Relaxed structures from a DFT study of S substituting for Al at the Σ3 (112)[1-10] symmetric tilt grain boundary in L12 Al3Sc

They can include metastable forms and reference structures, such as a clean host or a free molecule. Learned potentials proposed many of the starting structures, and made any amorphous part.

A periodic cell (Al179SSc60), relaxed in r2SCAN with the first 40 atoms held:
240
Lattice="11.5587 7.0782 0 -11.5587 7.0782 0 0 0 25.6101" pbc="T T T"
Sc 0 2.244 0.125
Sc 0 9.322 0.125
Al -7.167 4.613 0.354
Al -4.392 4.613 0.354
Al 4.392 4.613 0.354
Al 7.167 4.613 0.354
Al -1.486 4.699 0.416
Al 1.485 4.699 0.416
Al -1.486 11.777 0.416
Al 1.485 11.777 0.416
Sc -2.957 2.21 0.86
Sc 2.957 2.21 0.86
Al -5.78 9.195 0.866
Al 5.779 9.195 0.866
Sc -2.957 9.288 0.86
Sc 2.957 9.288 0.86
Al -10.169 7.025 1.826
Al -1.39 7.025 1.826
Al 1.39 7.025 1.826
Al 10.169 7.025 1.826
Al -7.186 6.944 1.862
Al -4.374 6.944 1.862
Al 4.373 6.943 1.862
Al 7.185 6.943 1.862
Al -5.78 4.835 23.697
Sc -2.883 4.805 23.654
Sc 2.883 4.805 23.654
Al 5.779 4.835 23.697
Sc -2.883 11.883 23.654
Sc 2.883 11.883 23.654
Al 0 4.733 23.753
Al 0 11.811 23.753
Al -9.997 7.127 24.718
Al -1.562 7.127 24.718
Al 1.562 7.127 24.718
Al 9.997 7.127 24.718
Al -7.208 7.172 24.718
Al -4.351 7.172 24.718
Al 4.351 7.172 24.718
Al 7.208 7.172 24.718
Al -2.896 4.573 2.747
Al 2.905 4.57 2.746
Al -2.897 11.649 2.743
Al 2.905 11.647 2.743
Sc -5.775 4.562 2.778
Sc 0.005 4.616 2.781
Sc 5.783 4.561 2.778
Sc 0.004 11.692 2.779
Al -1.418 2.219 3.408
Al 1.43 2.22 3.413
Al -1.42 9.295 3.412
Al 1.427 9.296 3.409
Al -7.216 9.277 3.475
Al -4.333 9.279 3.477
Al 4.341 9.276 3.469
Al 7.228 9.279 3.471
Al 0.006 14.06 4.348
Sc -8.667 6.963 4.358
Al -5.772 6.962 4.358
Sc -2.878 6.968 4.369
Al 0.006 6.981 4.354
Sc 2.888 6.963 4.36
Al 5.783 6.957 4.355
Sc 8.679 6.963 4.356
Al -7.213 4.609 5.227
Al -4.324 4.612 5.231
Al -1.438 4.622 5.228
Al 1.452 4.619 5.226
Al 4.343 4.605 5.232
Al 7.233 4.604 5.225
Al -1.436 11.695 5.217
Al 1.456 11.692 5.215
Al -2.875 2.251 5.985
Sc 0.007 2.256 5.976
Al 2.893 2.253 5.987
Sc -5.764 9.312 6.016
Al -2.871 9.324 6.008
Sc 0.005 9.331 5.978
Al 2.89 9.328 5.986
Sc 5.788 9.31 5.996
Al 4.338 6.943 6.864
Al 7.238 6.949 6.859
Al -10.108 6.964 6.863
Al -7.216 6.952 6.864
Al -4.312 6.958 6.878
Al -1.432 6.971 6.885
Al 1.448 6.963 6.877
Al 10.127 6.966 6.86
Sc -2.886 11.683 7.737
Al 0.012 11.69 7.736
Sc 2.913 11.683 7.749
Al -5.766 4.585 7.757
Sc -2.887 4.608 7.769
Al 0.007 4.616 7.757
Sc 2.905 4.6 7.768
Al 5.792 4.582 7.759
Al -1.429 2.233 8.471
Al 1.44 2.24 8.475
Al -7.218 9.292 8.481
Al -4.295 9.308 8.537
Al -1.433 9.328 8.514
Al 1.445 9.324 8.476
Al 4.346 9.285 8.46
Al 7.242 9.284 8.468
Sc -5.765 6.943 9.344
Sc 5.796 6.931 9.348
Al -8.643 6.948 9.374
Al 2.918 6.942 9.382
Al 8.67 6.932 9.374
Al -2.895 6.977 9.407
Sc 0.007 6.987 9.428
Sc 0.014 14.06 9.395
Al -1.433 11.751 10.261
Al 1.525 11.767 10.335
Al -1.479 4.659 10.359
Al 1.503 4.687 10.375
Al 4.372 4.648 10.507
Al 7.241 4.629 10.479
Al -7.175 4.654 10.467
Al -4.327 4.666 10.516
Sc -2.876 2.243 10.845
Sc 2.873 2.26 10.845
Sc 2.918 9.342 10.829
Al 0.001 2.335 10.948
Al -5.78 9.311 10.892
Al 5.799 9.317 10.885
Al 0.076 9.419 10.942
Sc -2.787 9.37 11.024
Al -1.555 6.902 11.87
Al -10.005 7.004 11.909
Al -7.209 6.975 11.916
Al -4.339 6.998 11.928
Al 1.578 7.024 11.919
Al 4.368 6.98 11.926
Al 7.218 6.96 11.928
Al 10.005 6.981 11.906
Sc -0.014 11.823 12.839
Sc 0.007 4.823 12.934
Al -1.481 2.348 13.217
Al 1.481 2.361 13.222
Al 1.657 9.43 13.218
Al -7.21 9.534 13.161
Al 7.181 9.527 13.156
Al -4.55 9.559 13.184
Al 4.423 9.55 13.154
S -1.489 9.724 13.272
Sc -2.956 4.867 13.658
Sc 2.948 4.868 13.672
Al -5.775 4.965 13.661
Al 5.767 4.978 13.693
Sc -2.955 11.887 13.705
Sc 2.953 11.931 13.674
Al -10.183 7.106 14.617
Al -1.393 7.055 14.643
Al 1.372 7.129 14.62
Al 10.163 7.091 14.623
Al -7.192 7.209 14.663
Al -4.37 7.226 14.659
Al 4.367 7.224 14.669
Al 7.19 7.203 14.668
Al -2.898 2.506 15.549
Sc -0.058 9.542 15.466
Sc -0.004 2.439 15.584
Al 2.885 2.509 15.555
Sc -5.807 9.597 15.601
Al -2.959 9.59 15.565
Al 2.904 9.594 15.575
Sc 5.792 9.598 15.586
Al -1.429 4.835 16.223
Al 1.405 4.862 16.209
Al 1.398 11.911 16.216
Al -7.225 4.873 16.278
Al -4.338 4.882 16.274
Al 4.318 4.882 16.285
Al 7.2 4.88 16.294
Al -1.461 11.924 16.277
Sc -2.881 7.201 17.137
Al -0.007 7.191 17.144
Al -0.011 0.079 17.156
Sc -8.687 7.181 17.153
Al -5.785 7.194 17.162
Sc 2.871 7.191 17.161
Al 5.772 7.198 17.164
Sc 8.667 7.196 17.166
Al -1.445 2.454 18.03
Al 1.434 2.45 18.032
Al -7.24 9.545 18.042
Al -1.439 9.536 18.013
Al 1.422 9.54 17.995
Al 4.329 9.546 18.032
Al 7.223 9.548 18.035
Al -4.343 9.55 18.041
Sc -5.783 4.842 18.803
Al -2.884 4.828 18.786
Sc -0.002 4.825 18.782
Al 2.872 4.827 18.793
Sc 5.767 4.845 18.812
Al -2.89 11.902 18.796
Sc -0.004 11.897 18.794
Al 2.875 11.9 18.787
Al -10.124 7.19 19.674
Al -7.238 7.202 19.663
Al -4.329 7.208 19.659
Al -1.444 7.196 19.666
Al 1.429 7.196 19.666
Al 4.317 7.207 19.665
Al 7.225 7.206 19.667
Al 10.115 7.192 19.677
Al -0.007 9.537 20.544
Sc -2.898 2.472 20.568
Al -0.004 2.462 20.555
Sc 2.887 2.47 20.572
Sc -2.899 9.549 20.575
Sc 2.885 9.549 20.564
Al -5.786 9.567 20.561
Al 5.774 9.57 20.56
Al -1.435 4.837 21.282
Al 1.428 4.839 21.283
Al -7.232 4.859 21.276
Al -4.331 4.862 21.274
Al 4.323 4.862 21.279
Al 7.223 4.859 21.28
Al -1.437 11.913 21.286
Al 1.429 11.912 21.284
Sc -5.781 7.209 22.139
Sc 5.775 7.209 22.141
Sc -0.002 0.098 22.211
Al -8.658 7.202 22.189
Al -2.905 7.203 22.189
Sc -0.003 7.179 22.206
Al 2.899 7.205 22.19
Al 8.652 7.205 22.191
Al -1.497 2.383 23.179
Al 1.492 2.383 23.18
Al -1.496 9.462 23.18
Al 1.493 9.462 23.18
Al -7.203 9.494 23.29
Al -4.363 9.496 23.294
Al 4.357 9.496 23.287
Al 7.196 9.497 23.288

A periodic cell (Al179SSc60), relaxed in r2SCAN with the first 40 atoms held:
240
Lattice="11.5587 7.0782 0 -11.5587 7.0782 0 0 0 25.6101" pbc="T T T"
Sc 0 2.244 0.125
Sc 0 9.322 0.125
Al -7.167 4.613 0.354
Al -4.392 4.613 0.354
Al 4.392 4.613 0.354
Al 7.167 4.613 0.354
Al -1.486 4.699 0.416
Al 1.485 4.699 0.416
Al -1.486 11.777 0.416
Al 1.485 11.777 0.416
Sc -2.957 2.21 0.86
Sc 2.957 2.21 0.86
Al -5.78 9.195 0.866
Al 5.779 9.195 0.866
Sc -2.957 9.288 0.86
Sc 2.957 9.288 0.86
Al -10.169 7.025 1.826
Al -1.39 7.025 1.826
Al 1.39 7.025 1.826
Al 10.169 7.025 1.826
Al -7.186 6.944 1.862
Al -4.374 6.944 1.862
Al 4.373 6.943 1.862
Al 7.185 6.943 1.862
Al -5.78 4.835 23.697
Sc -2.883 4.805 23.654
Sc 2.883 4.805 23.654
Al 5.779 4.835 23.697
Sc -2.883 11.883 23.654
Sc 2.883 11.883 23.654
Al 0 4.733 23.753
Al 0 11.811 23.753
Al -9.997 7.127 24.718
Al -1.562 7.127 24.718
Al 1.562 7.127 24.718
Al 9.997 7.127 24.718
Al -7.208 7.172 24.718
Al -4.351 7.172 24.718
Al 4.351 7.172 24.718
Al 7.208 7.172 24.718
Al -2.902 4.577 2.746
Al 2.9 4.571 2.744
Al -2.902 11.65 2.742
Al 2.899 11.651 2.746
Sc -5.781 4.565 2.78
Sc -0.001 4.619 2.779
Sc 5.778 4.563 2.777
Sc -0.001 11.695 2.78
Al -1.424 2.222 3.406
Al 1.421 2.222 3.408
Al -1.423 9.298 3.412
Al 1.42 9.301 3.414
Al -7.224 9.278 3.471
Al -4.338 9.28 3.474
Al 4.332 9.281 3.47
Al 7.221 9.282 3.469
Al 5.776 6.966 4.35
Al -0.001 14.062 4.35
Sc -8.676 6.967 4.359
Al -5.782 6.966 4.359
Sc -2.887 6.972 4.368
Al -0.004 6.988 4.353
Sc 2.879 6.967 4.357
Sc 8.675 6.968 4.353
Al -7.229 4.616 5.23
Al -4.336 4.618 5.23
Al -1.447 4.627 5.223
Al 1.439 4.624 5.22
Al 4.328 4.61 5.222
Al 7.222 4.612 5.22
Al -1.445 11.7 5.219
Al 1.441 11.699 5.224
Al -2.885 2.258 5.982
Sc -0.004 2.259 5.973
Al 2.878 2.254 5.987
Sc -5.778 9.318 6.007
Al -2.886 9.332 6.002
Sc -0.011 9.339 5.99
Al 2.874 9.338 5.987
Sc 5.774 9.322 5.996
Al 4.318 6.96 6.85
Al 7.227 6.962 6.841
Al -10.123 6.967 6.872
Al -7.232 6.958 6.866
Al -4.331 6.966 6.874
Al -1.449 6.979 6.884
Al 1.428 6.972 6.87
Al 10.119 6.971 6.863
Al -0.006 4.62 7.749
Al 5.776 4.6 7.739
Sc -2.892 11.693 7.726
Al -5.782 4.604 7.75
Sc -2.891 4.619 7.756
Sc 2.883 4.614 7.751
Al -0.005 11.692 7.755
Sc 2.888 11.692 7.766
Al -1.437 2.241 8.475
Al 1.421 2.244 8.475
Al -7.249 9.303 8.466
Al -4.32 9.318 8.52
Al -1.463 9.334 8.538
Al 1.426 9.326 8.489
Al 4.323 9.309 8.467
Al 7.226 9.304 8.463
Sc 5.763 6.97 9.309
Al 8.647 6.945 9.358
Al -8.662 6.956 9.388
Sc -5.783 6.972 9.361
Al -2.912 6.981 9.413
Sc -0.013 6.977 9.411
Al 2.889 6.963 9.37
Sc -0.011 14.047 9.413
Al 7.175 4.672 10.309
Al -4.367 4.606 10.38
Al -1.515 4.691 10.379
Al 1.48 4.692 10.356
Al 4.347 4.676 10.448
Al -1.526 11.744 10.358
Al 1.49 11.763 10.378
Al -7.198 4.669 10.478
Sc -2.893 2.244 10.846
Sc 2.861 2.277 10.844
Al -0.016 2.343 10.943
Sc 2.895 9.35 10.854
Al 5.781 9.32 10.893
Al -5.838 9.392 10.892
Al 0.001 9.423 10.944
Sc -2.955 9.362 11.02
Al -4.39 6.807 11.897
Al 7.181 6.926 11.889
Al -10.011 7.019 11.918
Al -7.217 6.999 11.935
Al -1.582 7.005 11.937
Al 1.548 7.031 11.915
Al 4.331 6.987 11.901
Al 9.969 7.001 11.914
Sc -0.002 4.809 12.919
Sc -0.034 11.883 12.917
S -4.554 9.565 13.061
Al -1.491 2.345 13.22
Al 1.463 2.363 13.223
Al -7.241 9.518 13.15
Al 1.491 9.455 13.229
Al 4.402 9.538 13.166
Al 7.171 9.502 13.167
Al -1.312 9.387 13.264
Al 5.702 5.088 13.642
Sc -3.066 11.774 13.617
Sc 2.955 4.845 13.659
Al -5.778 4.932 13.695
Sc -2.956 4.851 13.671
Sc 2.957 11.937 13.67
Al -10.182 7.113 14.628
Al -1.364 7.096 14.642
Al 1.41 7.119 14.633
Al 10.138 7.072 14.609
Al -4.331 7.173 14.647
Al -7.161 7.204 14.66
Al 4.355 7.226 14.682
Al 7.197 7.191 14.661
Sc -5.688 9.601 15.456
Sc -0.007 2.439 15.586
Al -2.903 2.491 15.551
Al 2.92 2.502 15.553
Sc 0.05 9.517 15.629
Al -2.809 9.572 15.606
Al 2.913 9.581 15.563
Sc 5.783 9.583 15.592
Al -1.418 4.836 16.225
Al 1.431 4.84 16.219
Al -1.405 11.918 16.21
Al 1.436 11.929 16.227
Al -7.213 4.875 16.28
Al -4.332 4.864 16.276
Al 4.345 4.853 16.269
Al 7.243 4.861 16.267
Al -5.768 7.205 17.14
Sc -2.879 7.184 17.148
Al 0 0.08 17.154
Sc -8.669 7.184 17.154
Al 0.011 7.153 17.173
Sc 2.888 7.18 17.172
Al 5.783 7.181 17.158
Sc 8.677 7.18 17.163
Al -1.441 2.443 18.028
Al 1.455 2.449 18.021
Al -7.204 9.539 17.996
Al -4.337 9.533 18.022
Al -1.435 9.528 18.041
Al 4.342 9.537 18.044
Al 7.226 9.536 18.038
Al 1.458 9.524 18.053
Sc -5.773 4.841 18.804
Al -2.878 4.819 18.791
Sc 0.007 4.806 18.784
Al 2.891 4.811 18.786
Sc 5.787 4.832 18.794
Al -2.874 11.888 18.785
Sc 0.01 11.893 18.79
Al 2.891 11.902 18.796
Al -10.112 7.188 19.672
Al -7.221 7.207 19.654
Al -4.322 7.205 19.657
Al -1.435 7.186 19.675
Al 1.446 7.179 19.682
Al 4.334 7.198 19.666
Al 7.234 7.196 19.663
Al 10.123 7.183 19.675
Al -5.773 9.56 20.538
Sc -2.89 2.465 20.568
Al 0.006 2.455 20.554
Sc 2.899 2.465 20.564
Sc -2.89 9.545 20.574
Al 0.005 9.536 20.568
Sc 2.898 9.545 20.578
Al 5.782 9.564 20.557
Al -1.43 4.83 21.285
Al 1.436 4.828 21.284
Al -7.224 4.86 21.278
Al -4.327 4.857 21.276
Al 4.335 4.852 21.275
Al 7.231 4.854 21.274
Al -1.429 11.91 21.286
Al 1.438 11.914 21.286
Sc -5.776 7.209 22.136
Sc 5.782 7.206 22.14
Sc 0.003 0.097 22.211
Al -8.651 7.203 22.19
Al -2.902 7.201 22.19
Sc 0.002 7.173 22.214
Al 2.906 7.199 22.192
Al 8.658 7.201 22.189
Al -1.493 2.383 23.178
Al 1.496 2.383 23.178
Al -1.495 9.46 23.184
Al 1.495 9.46 23.183
Al -7.199 9.494 23.291
Al -4.361 9.496 23.284
Al 4.36 9.494 23.289
Al 7.2 9.494 23.286

A periodic cell (Al179SSc60), relaxed in r2SCAN with the first 40 atoms held:
240
Lattice="11.5587 7.0782 0 -11.5587 7.0782 0 0 0 25.6101" pbc="T T T"
Sc 0 2.244 0.125
Sc 0 9.322 0.125
Al -7.167 4.613 0.354
Al -4.392 4.613 0.354
Al 4.392 4.613 0.354
Al 7.167 4.613 0.354
Al -1.486 4.699 0.416
Al 1.485 4.699 0.416
Al -1.486 11.777 0.416
Al 1.485 11.777 0.416
Sc -2.957 2.21 0.86
Sc 2.957 2.21 0.86
Al -5.78 9.195 0.866
Al 5.779 9.195 0.866
Sc -2.957 9.288 0.86
Sc 2.957 9.288 0.86
Al -10.169 7.025 1.826
Al -1.39 7.025 1.826
Al 1.39 7.025 1.826
Al 10.169 7.025 1.826
Al -7.186 6.944 1.862
Al -4.374 6.944 1.862
Al 4.373 6.943 1.862
Al 7.185 6.943 1.862
Al -5.78 4.835 23.697
Sc -2.883 4.805 23.654
Sc 2.883 4.805 23.654
Al 5.779 4.835 23.697
Sc -2.883 11.883 23.654
Sc 2.883 11.883 23.654
Al 0 4.733 23.753
Al 0 11.811 23.753
Al -9.997 7.127 24.718
Al -1.562 7.127 24.718
Al 1.562 7.127 24.718
Al 9.997 7.127 24.718
Al -7.208 7.172 24.718
Al -4.351 7.172 24.718
Al 4.351 7.172 24.718
Al 7.208 7.172 24.718
Al -2.899 4.576 2.743
Al 2.902 4.575 2.742
Al -2.899 11.654 2.742
Al 2.902 11.655 2.743
Sc -5.779 4.567 2.777
Sc 0.001 4.62 2.779
Sc 5.78 4.565 2.777
Sc 0.002 11.698 2.779
Al -1.422 2.225 3.405
Al 1.423 2.225 3.407
Al -1.421 9.302 3.404
Al 1.424 9.304 3.406
Al -7.222 9.282 3.468
Al -4.335 9.284 3.47
Al 4.336 9.284 3.466
Al 7.224 9.284 3.467
Al 0.001 6.989 4.348
Al 0.003 14.068 4.348
Sc -8.673 6.972 4.356
Al -5.779 6.968 4.355
Sc -2.883 6.974 4.357
Sc 2.884 6.973 4.353
Al 5.78 6.97 4.351
Sc 8.677 6.974 4.353
Al -7.224 4.622 5.228
Al -4.331 4.622 5.226
Al -1.443 4.63 5.221
Al 1.445 4.629 5.217
Al 4.336 4.619 5.222
Al 7.228 4.62 5.221
Al -1.441 11.708 5.218
Al 1.447 11.707 5.221
Al -2.879 2.263 5.98
Sc 0.002 2.265 5.973
Al 2.885 2.261 5.986
Sc -5.777 9.325 5.999
Al -2.881 9.34 5.984
Sc 0 9.343 5.973
Al 2.882 9.343 5.981
Sc 5.781 9.328 5.991
Al 4.331 6.969 6.848
Al 7.231 6.969 6.847
Al -10.115 6.977 6.868
Al -7.228 6.964 6.862
Al -4.328 6.964 6.862
Al -1.439 6.978 6.868
Al 1.438 6.979 6.861
Al 10.125 6.979 6.86
Al -5.777 4.607 7.748
Al 0.002 4.629 7.744
Sc 2.891 4.625 7.74
Al 5.782 4.608 7.744
Sc -2.887 11.704 7.739
Al 0.001 11.707 7.744
Sc -2.888 4.621 7.759
Sc 2.892 11.699 7.76
Al -1.423 2.257 8.473
Al 1.44 2.257 8.478
Al -7.228 9.319 8.472
Al -4.328 9.319 8.474
Al -1.436 9.336 8.478
Al 1.426 9.337 8.474
Al 4.328 9.313 8.461
Al 7.233 9.313 8.463
Sc -5.778 6.966 9.348
Sc 5.78 6.969 9.329
Al -8.655 6.97 9.383
Al -2.9 6.971 9.383
Sc -0.005 6.994 9.402
Al 2.899 6.974 9.365
Al 8.663 6.975 9.364
Sc 0.008 14.073 9.401
Al 1.494 4.704 10.341
Al -1.488 11.782 10.34
Al -7.202 4.659 10.444
Al -4.352 4.659 10.448
Al -1.485 4.708 10.376
Al 4.348 4.693 10.387
Al 7.215 4.694 10.387
Al 1.489 11.787 10.377
Sc -2.871 2.29 10.838
Sc 2.874 9.37 10.84
Sc 2.898 2.297 10.857
Al 0.015 2.359 10.95
Al 5.78 9.332 10.879
Al -5.778 9.384 10.909
Sc -2.894 9.377 10.856
Al -0.014 9.438 10.948
Al -7.207 6.936 11.908
Al -4.35 6.937 11.907
Al -9.999 7.038 11.919
Al -1.557 7.037 11.919
Al 1.568 7.043 11.901
Al 9.995 7.043 11.9
Al 4.339 7.052 11.893
Al 7.222 7.052 11.892
Sc 0.05 4.837 12.934
Sc -0.046 11.916 12.933
Al 4.388 9.595 13.144
Al 7.174 9.595 13.142
Al -1.475 2.383 13.216
Al 1.505 2.394 13.233
Al -7.182 9.365 13.175
Al -4.373 9.37 13.175
Al -1.5 9.473 13.232
Al 1.478 9.46 13.217
Sc 3.181 4.842 13.639
Sc -3.173 11.923 13.639
Sc -2.936 4.874 13.675
Al -5.778 4.955 13.69
Sc 2.938 11.951 13.675
S 5.785 4.44 13.905
Al -10.19 7.127 14.629
Al -1.365 7.129 14.629
Al 1.417 7.111 14.609
Al 10.149 7.113 14.609
Al 4.367 7.269 14.628
Al 7.194 7.269 14.628
Al -7.179 7.161 14.701
Al -4.378 7.162 14.701
Al -2.899 2.494 15.538
Al 2.901 9.571 15.541
Sc 0.001 2.452 15.587
Al 2.9 2.493 15.57
Sc 0.002 9.529 15.588
Sc -5.779 9.562 15.616
Al -2.898 9.569 15.569
Sc 5.781 9.595 15.58
Al -1.406 4.849 16.212
Al 1.431 4.848 16.191
Al -1.428 11.926 16.187
Al 1.407 11.929 16.212
Al -7.234 4.852 16.292
Al -4.323 4.855 16.291
Al 4.283 4.83 16.397
Al 7.275 4.832 16.396
Al 5.781 7.175 17.13
Sc 8.668 7.177 17.149
Al -0.008 0.083 17.151
Sc -8.681 7.172 17.173
Al -5.777 7.177 17.18
Sc -2.876 7.172 17.172
Al 0.008 7.162 17.155
Sc 2.889 7.177 17.152
Al -1.448 2.446 18.023
Al 1.448 2.452 18.031
Al -1.447 9.528 18.031
Al 1.446 9.522 18.026
Al 4.335 9.533 18.03
Al 7.224 9.533 18.031
Al -7.23 9.52 18.066
Al -4.329 9.521 18.066
Sc -5.78 4.831 18.811
Al -2.881 4.814 18.801
Sc -0.005 4.81 18.781
Al 2.871 4.816 18.811
Sc 5.78 4.826 18.819
Al -2.871 11.892 18.811
Sc 0.005 11.889 18.779
Al 2.88 11.894 18.8
Al -10.123 7.182 19.68
Al -7.235 7.192 19.679
Al -4.323 7.192 19.678
Al -1.435 7.182 19.679
Al 1.442 7.18 19.671
Al 4.328 7.198 19.661
Al 7.23 7.199 19.661
Al 10.117 7.181 19.67
Sc -2.895 2.463 20.566
Al -0.003 2.455 20.557
Sc 2.888 2.461 20.582
Sc -2.889 9.539 20.583
Al 0.004 9.534 20.558
Sc 2.895 9.541 20.567
Al -5.78 9.559 20.574
Al 5.779 9.558 20.555
Al -1.434 4.829 21.286
Al 1.425 4.827 21.289
Al -7.228 4.85 21.283
Al -4.33 4.851 21.281
Al 4.327 4.853 21.281
Al 7.232 4.853 21.281
Al -1.426 11.906 21.289
Al 1.434 11.908 21.286
Sc -5.778 7.203 22.148
Sc 5.78 7.204 22.136
Sc -0.002 0.095 22.212
Al -8.657 7.198 22.195
Al -2.902 7.198 22.193
Sc 0.001 7.173 22.213
Al 2.904 7.202 22.191
Al 8.655 7.202 22.189
Al -1.495 2.382 23.177
Al 1.493 2.381 23.185
Al -1.494 9.46 23.185
Al 1.494 9.46 23.178
Al -7.2 9.494 23.297
Al -4.36 9.495 23.296
Al 4.359 9.493 23.288
Al 7.199 9.494 23.287
